Relaxed structures from a DFT study of these cases:
- bulk tetragonal (P4mm) BaTiO3; stress-free
- bulk rock-salt TiC; stress-free
- a shorted capacitor of tetragonal (P4mm) BaTiO3 (001) between TiC(001) electrodes; 17 cation planes thick, ending in TiO2, rock-salt TiC strained to fit the film, abrupt single-domain model

They can include metastable forms, forms that only their symmetry keeps from distorting, and reference structures, such as a clean host or a free molecule. Many lattices were held, and may come from another functional. Learned potentials proposed many of the starting structures, and made any amorphous part.

A periodic stack of film and electrode (8 Ba, 10 C, 26 O and 19 Ti atoms), relaxed in r2SCAN+rVV10 with its third lattice vector free:
63
Lattice="3.9652 0 0 0 3.9652 0 0 0 45.5757" pbc="T T T"
Ba 0 0 0.005
O 1.983 0 1.986
O 0 1.983 1.986
Ti 1.983 1.983 2.079
Ba 0 0 4.037
O 1.983 1.983 3.967
O 1.983 0 6.011
O 0 1.983 6.011
Ti 1.983 1.983 6.101
O 1.983 1.983 7.987
Ba 0 0 8.057
O 1.983 0 10.034
O 0 1.983 10.034
Ti 1.983 1.983 10.123
O 1.983 1.983 12.009
Ba 0 0 12.079
O 1.983 0 14.057
O 0 1.983 14.057
Ti 1.983 1.983 14.147
O 1.983 1.983 16.032
Ba 0 0 16.102
O 1.983 0 18.079
O 0 1.983 18.079
Ti 1.983 1.983 18.169
Ba 0 0 20.124
O 1.983 1.983 20.054
O 1.983 0 22.099
O 0 1.983 22.099
Ti 1.983 1.983 22.188
Ba 0 0 24.147
O 1.983 1.983 24.075
O 1.983 0 26.121
O 0 1.983 26.121
Ti 1.983 1.983 26.195
O 1.983 1.983 28.09
Ba 0 0 28.193
O 1.983 0 30.166
O 0 1.983 30.166
Ti 1.983 1.983 30.158
C 1.983 1.983 32.208
Ti 1.983 0 32.302
Ti 0 1.983 32.302
C 0 0 32.445
Ti 0 0 34.575
C 1.983 0 34.595
C 0 1.983 34.595
Ti 1.983 1.983 34.613
Ti 1.983 0 36.85
Ti 0 1.983 36.85
C 0 0 36.861
C 1.983 1.983 36.853
Ti 0 0 39.131
C 1.983 0 39.117
C 0 1.983 39.117
Ti 1.983 1.983 39.098
C 0 0 41.278
Ti 1.983 0 41.427
Ti 0 1.983 41.427
C 1.983 1.983 41.477
O 1.983 0 43.517
O 0 1.983 43.517
Ti 1.983 1.983 43.639
O 1.983 1.983 45.54
